Relaxed point defects in In2C3N6 (R-3c)

Each is one defect in a periodic cell, named by the atoms that it adds and removes. Nearby atoms may have rearranged, and its site needn't be the most stable one. Unless it was free, the lattice is the bulk crystal's, which may come from another functional.

C in place of one N atom (C19In12N35, charge -1), relaxed in r2SCAN:
66
Lattice="-3.0476 -1.7595 -9.638 -9.1428 -5.2786 0 -9.1428 5.2786 0" pbc="T T T"
In -18.216 -3.522 -9.604
In -6.088 -3.508 -9.581
In -12.191 -3.515 -9.546
N -5.465 -1.704 -8.458
N -10.951 -4.924 -8.38
N -14.036 -3.864 -8.407
N -7.943 -3.853 -8.409
N -17.684 -1.713 -8.378
N -11.556 -1.727 -8.402
N -13.996 0.34 -8.446
N -10.969 1.44 -8.423
N -7.984 0.232 -8.342
C -5.169 -1.586 -7.276
C -14.046 0.022 -7.261
C -10.985 -5.254 -7.205
C -14.309 -3.684 -7.23
C -8.209 -3.67 -7.228
C -17.367 -1.59 -7.205
C -11.261 -1.6 -7.221
C -7.984 -0.038 -7.159
C -11.245 1.604 -7.244
N -14.615 -3.554 -6.052
N -4.903 -1.428 -6.091
N -14.04 -0.289 -6.083
N -11.558 1.721 -6.062
N -10.96 -5.583 -6.026
N -8.508 -3.54 -6.049
N -17.086 -1.424 -6.024
N -10.998 -1.43 -6.039
N -7.933 -0.318 -5.959
In -15.224 -1.766 -4.873
In -9.144 -1.764 -4.862
In -12.192 3.506 -4.929
In -18.268 -0.004 -4.728
In -12.205 -0.006 -4.736
In -6.102 -0.007 -4.742
N -13.428 -1.431 -3.673
N -9.763 -3.5 -3.586
N -7.297 -1.479 -3.564
N -16.425 -0.332 -3.574
N -10.335 -0.34 -3.573
N -4.236 -0.348 -3.64
N -12.818 1.796 -3.589
N -6.759 1.761 -3.595
N -10.367 3.814 -3.619
C -13.382 -1.735 -2.462
C -3.965 -0.194 -2.454
C -9.998 -3.392 -2.386
C -7.271 -1.75 -2.372
C -10.083 -0.168 -2.388
C -16.216 -0.112 -2.386
C -13.12 1.915 -2.409
C -7.046 1.889 -2.413
C -10.337 3.502 -2.436
N -3.66 -0.074 -1.279
N -10.364 3.191 -1.254
N -10.218 -3.254 -1.193
C -13.4 -2.036 -1.219
N -7.295 -2.022 -1.178
N -9.797 -0.032 -1.206
N -15.999 0.051 -1.195
N -13.386 2.085 -1.225
N -7.304 2.067 -1.231
In -12.22 -3.483 -0.151
In -6.101 -3.516 -0.064
In -9.13 1.765 -0.082

In in place of one N atom (C18In13N35, charge +2), loosely relaxed in r2SCAN:
66
Lattice="-3.0476 -1.7595 -9.638 -9.1428 -5.2786 0 -9.1428 5.2786 0" pbc="T T T"
In -12.149 -3.537 -9.587
In -6.118 -3.462 -9.542
In -9.329 1.809 -9.486
N -7.847 0.477 -8.611
N -5.447 -1.702 -8.452
N -10.96 -4.939 -8.41
N -7.973 -3.856 -8.44
N -14.034 -3.841 -8.426
N -11.577 -1.728 -8.448
N -11.143 1.424 -8.406
N -17.764 -1.696 -8.341
N -14.133 0.177 -8.341
C -7.9 0.074 -7.433
C -11.283 -1.603 -7.265
C -5.163 -1.591 -7.265
C -10.993 -5.269 -7.227
C -14.269 -3.698 -7.227
C -8.219 -3.694 -7.249
C -11.354 1.596 -7.209
C -17.484 -1.603 -7.149
C -14.079 -0.084 -7.139
N -7.896 -0.314 -6.28
N -10.965 -5.602 -6.052
N -8.494 -3.577 -6.064
N -11.016 -1.432 -6.081
N -4.909 -1.438 -6.079
N -14.561 -3.562 -6.047
N -17.19 -1.468 -5.973
N -11.579 1.724 -6.02
N -14.005 -0.392 -5.949
In -9.123 -1.753 -5.007
In -15.311 -1.811 -4.891
In -3.057 -1.757 -4.903
In -6.095 -0.028 -4.792
In -9.167 -5.269 -4.693
In -12.177 -0.029 -4.733
N -7.364 -1.421 -3.688
N -10.286 -0.308 -3.656
N -9.789 -3.466 -3.613
N -16.383 -0.351 -3.57
N -4.255 -0.374 -3.621
N -12.872 1.731 -3.601
N -6.72 1.761 -3.606
N -10.396 3.841 -3.541
N -13.267 -1.603 -3.243
C -7.329 -1.753 -2.508
C -10.047 -0.135 -2.472
C -10.072 -3.331 -2.435
C -16.077 -0.186 -2.402
C -4.003 -0.173 -2.443
C -13.151 1.903 -2.427
C -6.999 1.923 -2.425
C -10.382 3.502 -2.368
C -13.148 -2.118 -2.187
N -7.353 -2.082 -1.328
N -9.824 -0.011 -1.267
N -3.731 -0.021 -1.259
N -10.325 -3.139 -1.247
N -15.74 -0.048 -1.227
N -13.382 2.093 -1.231
N -7.26 2.125 -1.245
N -10.43 3.158 -1.187
In -12.169 -3.548 -0.193
In -6.149 -3.458 -0.106
In -9.14 1.757 -0.11
In -12.276 -0.027 -0.035

In in place of one N atom (C18In13N35, charge +4), loosely relaxed in r2SCAN:
66
Lattice="-3.0476 -1.7595 -9.638 -9.1428 -5.2786 0 -9.1428 5.2786 0" pbc="T T T"
In -12.155 -3.556 -9.578
In -6.133 -3.529 -9.515
In -9.298 1.749 -9.479
N -14.246 -3.501 -8.6
N -17.231 -1.84 -8.551
N -7.83 0.363 -8.636
N -8.009 -3.913 -8.473
N -11.572 -1.726 -8.494
N -10.983 -5.008 -8.42
N -5.392 -1.806 -8.392
N -14.312 -0.087 -8.392
N -11.113 1.409 -8.403
C -14.432 -3.509 -7.354
C -7.886 0.006 -7.44
C -8.255 -3.723 -7.281
C -17.179 -1.642 -7.314
C -11.266 -1.585 -7.311
C -10.986 -5.305 -7.226
C -5.142 -1.643 -7.199
C -14.167 -0.258 -7.174
C -11.351 1.609 -7.214
N -7.885 -0.33 -6.272
N -14.638 -3.528 -6.168
N -8.515 -3.581 -6.096
N -17.13 -1.41 -6.129
N -10.994 -1.393 -6.131
N -10.94 -5.612 -6.044
N -4.907 -1.437 -6.022
N -14.003 -0.451 -5.973
N -11.612 1.756 -6.032
In -9.118 -1.763 -5.023
In -15.357 -1.781 -4.866
In -3.033 -1.723 -4.864
In -12.142 0.007 -4.81
In -6.094 -0.025 -4.786
In -9.184 -5.241 -4.707
N -7.395 -1.385 -3.675
N -9.805 -3.437 -3.593
N -16.435 -0.361 -3.552
N -10.303 -0.298 -3.624
N -4.246 -0.348 -3.597
N -12.867 1.743 -3.558
N -6.601 1.797 -3.619
N -10.376 3.857 -3.503
N -13.201 -1.308 -3.066
C -7.356 -1.733 -2.503
C -10.115 -3.31 -2.424
C -16.174 -0.203 -2.367
C -3.999 -0.188 -2.413
C -10.24 -0.117 -2.431
C -13.056 1.741 -2.368
C -6.935 1.921 -2.443
C -10.372 3.52 -2.329
C -13.097 -1.313 -1.894
N -7.373 -2.072 -1.322
N -7.235 2.079 -1.27
N -10.386 -3.111 -1.232
N -15.879 -0.074 -1.178
N -3.728 -0.083 -1.219
N -10.192 0.027 -1.187
N -13.23 1.728 -1.126
N -10.428 3.168 -1.146
In -9.108 1.752 -0.153
In -6.17 -3.477 -0.147
In -12.199 -0.013 -0.062
In -2.945 1.569 -0.082

In in place of one N atom (C18In13N35, charge -2), loosely relaxed in r2SCAN:
66
Lattice="-3.0476 -1.7595 -9.638 -9.1428 -5.2786 0 -9.1428 5.2786 0" pbc="T T T"
In -12.076 -3.45 -9.559
In -6.106 -3.522 -9.603
In -9.041 1.529 -9.632
N -5.363 -1.768 -8.513
N -11.04 1.462 -8.474
N -7.896 -3.879 -8.432
N -11.482 -1.638 -8.423
N -8.438 -0.329 -8.367
N -14.016 0.319 -8.421
N -10.89 -4.808 -8.341
N -13.666 -3.703 -8.161
N -18.02 -1.601 -8.238
C -8.18 -3.672 -7.258
C -5.139 -1.644 -7.318
C -11.281 1.625 -7.295
C -10.978 -5.162 -7.181
C -11.234 -1.555 -7.234
C -8.202 -0.307 -7.188
C -14.054 0.002 -7.238
C -17.578 -1.533 -7.117
C -14.006 -3.593 -7.015
N -8.507 -3.532 -6.091
N -4.936 -1.47 -6.122
N -14.048 -0.322 -6.059
N -11.546 1.746 -6.096
N -10.998 -5.508 -6.005
N -11.017 -1.45 -6.03
N -7.972 -0.327 -5.956
N -14.462 -3.528 -5.863
N -17.184 -1.465 -5.949
In -3.069 -1.752 -4.983
In -15.313 -1.788 -4.88
In -9.134 -1.781 -4.858
In -12.175 0.015 -4.817
In -6.135 -0.009 -4.822
In -9.142 -5.258 -4.716
N -4.279 -0.408 -3.678
N -12.838 1.767 -3.655
N -9.765 -3.484 -3.605
N -7.279 -1.468 -3.555
N -13.438 -1.433 -3.582
N -16.4 -0.322 -3.64
N -10.345 -0.313 -3.606
N -6.849 1.734 -3.647
N -10.401 3.817 -3.611
C -3.972 -0.256 -2.502
C -16.244 0.007 -2.455
C -7.15 1.834 -2.467
C -13.169 1.928 -2.486
C -9.864 -3.362 -2.376
C -7.203 -1.675 -2.353
C -13.216 -1.52 -2.409
C -10.031 -0.145 -2.438
C -10.38 3.472 -2.442
N -3.627 -0.13 -1.342
N -9.698 -0.025 -1.267
N -16.127 0.246 -1.281
N -7.383 1.988 -1.283
N -13.447 2.13 -1.315
N -10.421 3.127 -1.267
N -10.001 -3.226 -1.181
N -7.166 -1.874 -1.146
In -12.573 -0.695 -0.298
In -12.219 -3.535 -0.175
In -6.119 -3.507 -0.052
In -9.156 1.778 -0.083

In in place of one N atom (C18In13N35, charge -4), loosely relaxed in r2SCAN:
66
Lattice="-3.0476 -1.7595 -9.638 -9.1428 -5.2786 0 -9.1428 5.2786 0" pbc="T T T"
In -6.108 -3.513 -9.612
In -12.052 -3.391 -9.577
In -12.229 0.03 -9.625
N -11.091 1.618 -8.605
N -5.354 -1.771 -8.484
N -11.383 -1.631 -8.494
N -14.107 0.288 -8.495
N -7.909 -3.787 -8.392
N -8.502 -0.333 -8.358
N -10.873 -4.781 -8.346
N -17.934 -1.521 -8.207
N -13.603 -3.701 -8.131
C -14.438 -0.078 -7.353
C -11.22 1.914 -7.417
C -10.991 -1.768 -7.332
C -5.11 -1.639 -7.296
C -10.96 -5.053 -7.162
C -8.074 -3.702 -7.181
C -8.207 -0.339 -7.193
C -14.026 -3.593 -7.016
C -17.656 -1.576 -7.037
N -10.723 -1.891 -6.164
N -14.683 -0.368 -6.215
N -11.333 2.106 -6.223
N -4.89 -1.443 -6.108
N -11.006 -5.32 -5.969
N -8.263 -3.642 -5.978
N -7.92 -0.39 -5.976
N -14.564 -3.549 -5.903
N -17.425 -1.673 -5.826
In -3.028 -1.655 -4.962
In -12.183 -0.013 -4.983
In -15.468 -1.872 -4.87
In -9.022 -1.842 -4.841
In -6.12 -0.032 -4.822
In -9.134 -5.271 -4.693
N -4.226 -0.222 -3.698
N -7.002 1.618 -3.668
N -7.102 -1.61 -3.597
N -16.462 -0.398 -3.572
N -10.122 -0.406 -3.593
N -12.806 2.001 -3.598
N -10.43 3.911 -3.582
N -9.691 -3.505 -3.546
N -13.716 -1.744 -3.509
C -3.938 -0.151 -2.51
C -7.234 1.756 -2.474
C -13.251 -1.744 -2.423
C -7.112 -1.73 -2.38
C -9.926 -0.188 -2.417
C -16.268 0 -2.417
C -13.161 2.087 -2.445
C -10.377 3.537 -2.422
C -9.822 -3.37 -2.327
N -3.603 -0.09 -1.342
N -16.117 0.308 -1.264
N -7.422 1.951 -1.29
N -10.385 3.176 -1.259
N -7.147 -1.863 -1.166
N -9.803 0.004 -1.202
N -13.441 2.153 -1.241
N -9.986 -3.219 -1.136
In -12.616 -0.663 -0.37
In -12.233 -3.472 -0.124
In -6.09 -3.466 -0.021
In -6 3.309 -0.015

In in place of one N atom (C18In13N35, charge +3, atomic moments summing to 0.7 μB), loosely relaxed in r2SCAN:
66
Lattice="-3.0476 -1.7595 -9.638 -9.1428 -5.2786 0 -9.1428 5.2786 0" pbc="T T T"
In -12.164 -3.552 -9.576
In -6.125 -3.453 -9.529
In -9.318 1.791 -9.491
N -14.211 -3.585 -8.56
N -7.882 0.413 -8.605
N -7.991 -3.86 -8.476
N -17.426 -1.743 -8.501
N -11.586 -1.734 -8.461
N -5.434 -1.692 -8.453
N -10.974 -4.98 -8.42
N -14.239 0.019 -8.366
N -11.132 1.428 -8.406
C -7.918 0.031 -7.422
C -8.237 -3.7 -7.281
C -14.395 -3.585 -7.324
C -17.322 -1.612 -7.266
C -11.284 -1.605 -7.277
C -5.149 -1.586 -7.263
C -10.989 -5.298 -7.232
C -11.35 1.591 -7.208
C -14.124 -0.19 -7.148
N -7.892 -0.338 -6.261
N -10.949 -5.623 -6.055
N -14.619 -3.558 -6.132
N -8.509 -3.585 -6.096
N -17.186 -1.452 -6.072
N -11.013 -1.43 -6.094
N -4.894 -1.442 -6.079
N -14.003 -0.439 -5.951
N -11.59 1.714 -6.02
In -9.117 -1.765 -5.014
In -15.372 -1.815 -4.896
In -12.184 3.517 -4.901
In -12.158 -0.034 -4.751
In -6.087 -0.043 -4.819
In -9.182 -5.26 -4.708
N -7.365 -1.407 -3.679
N -9.782 -3.454 -3.609
N -16.42 -0.375 -3.569
N -4.246 -0.379 -3.639
N -10.271 -0.292 -3.629
N -12.875 1.731 -3.58
N -6.604 1.761 -3.596
N -10.39 3.841 -3.518
N -13.132 -1.389 -3.004
C -7.331 -1.732 -2.499
C -4.009 -0.184 -2.458
C -10.064 -3.333 -2.429
C -16.145 -0.199 -2.391
C -10.149 -0.122 -2.434
C -13.095 1.795 -2.39
C -6.946 1.91 -2.427
C -10.382 3.509 -2.343
C -13.062 -1.761 -1.884
N -7.354 -2.051 -1.314
N -3.753 -0.038 -1.267
N -7.255 2.097 -1.258
N -10.32 -3.159 -1.237
N -15.842 -0.052 -1.208
N -10.058 0.009 -1.198
N -13.277 1.857 -1.159
N -10.435 3.164 -1.158
In -12.179 -3.566 -0.191
In -6.162 -3.466 -0.133
In -9.119 1.758 -0.119
In -12.198 0.047 -0.017

In in place of one N atom (C18In13N35, charge +1, atomic moments summing to 0.6 μB), loosely relaxed in r2SCAN:
66
Lattice="-3.0476 -1.7595 -9.638 -9.1428 -5.2786 0 -9.1428 5.2786 0" pbc="T T T"
In -12.126 -3.508 -9.579
In -6.11 -3.451 -9.538
In -9.337 1.801 -9.474
N -7.898 0.439 -8.605
N -11.529 -1.708 -8.458
N -5.459 -1.658 -8.471
N -10.947 -4.932 -8.407
N -14.006 -3.79 -8.408
N -7.966 -3.82 -8.422
N -14.141 0.163 -8.404
N -11.148 1.462 -8.405
N -17.74 -1.697 -8.326
C -7.923 0.051 -7.422
C -11.233 -1.609 -7.269
C -5.16 -1.565 -7.286
C -10.98 -5.264 -7.226
C -14.257 -3.669 -7.212
C -8.203 -3.684 -7.228
C -14.113 -0.103 -7.191
C -11.346 1.61 -7.2
C -17.444 -1.607 -7.137
N -7.887 -0.331 -6.267
N -10.954 -5.601 -6.052
N -10.982 -1.462 -6.082
N -4.9 -1.427 -6.099
N -14.571 -3.566 -6.032
N -8.469 -3.585 -6.039
N -17.152 -1.477 -5.959
N -14.043 -0.393 -6.005
N -11.562 1.718 -6.008
In -9.118 -1.763 -4.989
In -3.058 -1.761 -4.904
In -15.27 -1.827 -4.85
In -6.097 -0.021 -4.788
In -9.153 -5.275 -4.696
In -12.188 -0.055 -4.708
N -7.324 -1.468 -3.692
N -9.769 -3.478 -3.603
N -10.233 -0.323 -3.632
N -4.246 -0.346 -3.627
N -6.827 1.725 -3.596
N -12.878 1.786 -3.576
N -10.39 3.846 -3.556
N -16.39 -0.335 -3.539
N -13.438 -1.693 -3.351
C -7.302 -1.778 -2.505
C -10.014 -0.146 -2.45
C -10.043 -3.333 -2.424
C -16.089 -0.172 -2.372
C -3.993 -0.155 -2.447
C -7.061 1.906 -2.41
C -13.151 1.956 -2.404
C -10.371 3.522 -2.377
C -13.347 -2.251 -2.297
N -7.332 -2.089 -1.321
N -3.713 -0.012 -1.264
N -10.293 -3.134 -1.237
N -15.743 -0.039 -1.196
N -9.856 -0.003 -1.228
N -13.364 2.099 -1.193
N -7.29 2.134 -1.226
N -10.411 3.194 -1.195
In -12.202 -3.478 -0.247
In -12.262 -0.103 -0.183
In -6.118 -3.448 -0.079
In -9.162 1.764 -0.078

In in place of one N atom (C18In13N35, charge -3, atomic moments summing to 0.7 μB), loosely relaxed in r2SCAN:
66
Lattice="-3.0476 -1.7595 -9.638 -9.1428 -5.2786 0 -9.1428 5.2786 0" pbc="T T T"
In -6.117 -3.518 -9.608
In -12.054 -3.433 -9.557
In -9.037 1.519 -9.626
N -5.36 -1.764 -8.509
N -11.452 -1.625 -8.455
N -11.079 1.539 -8.525
N -7.912 -3.854 -8.42
N -8.459 -0.378 -8.371
N -14.048 0.329 -8.437
N -10.88 -4.802 -8.339
N -17.994 -1.58 -8.216
N -13.635 -3.723 -8.149
C -11.179 -1.591 -7.262
C -5.135 -1.642 -7.316
C -14.145 0 -7.255
C -11.3 1.685 -7.334
C -10.974 -5.149 -7.178
C -8.177 -3.668 -7.239
C -8.205 -0.332 -7.197
C -17.566 -1.53 -7.091
C -13.997 -3.6 -7.011
N -8.48 -3.543 -6.064
N -10.977 -1.512 -6.058
N -4.932 -1.463 -6.12
N -14.131 -0.318 -6.076
N -11.544 1.781 -6.131
N -11.005 -5.487 -6.001
N -7.966 -0.318 -5.965
N -14.475 -3.53 -5.869
N -17.188 -1.49 -5.916
In -3.061 -1.744 -4.986
In -15.306 -1.787 -4.862
In -9.123 -1.778 -4.866
In -12.178 0.002 -4.84
In -6.14 -0.006 -4.83
In -9.132 -5.267 -4.715
N -4.274 -0.373 -3.692
N -6.864 1.725 -3.654
N -9.773 -3.499 -3.591
N -7.243 -1.502 -3.578
N -13.474 -1.448 -3.568
N -10.299 -0.35 -3.592
N -16.408 -0.311 -3.623
N -12.796 1.821 -3.628
N -10.387 3.819 -3.628
C -3.973 -0.234 -2.513
C -7.165 1.815 -2.472
C -13.146 1.958 -2.467
C -10.374 3.481 -2.455
C -9.862 -3.37 -2.362
C -7.179 -1.696 -2.373
C -13.23 -1.565 -2.397
C -10.02 -0.167 -2.42
C -16.254 0.006 -2.436
N -3.634 -0.115 -1.351
N -16.127 0.231 -1.259
N -7.399 1.954 -1.287
N -13.433 2.118 -1.283
N -10.42 3.142 -1.283
N -9.992 -3.224 -1.168
N -7.154 -1.887 -1.165
N -9.747 -0.023 -1.231
In -12.602 -0.691 -0.308
In -12.231 -3.529 -0.163
In -9.173 1.784 -0.066
In -6.107 -3.508 -0.047
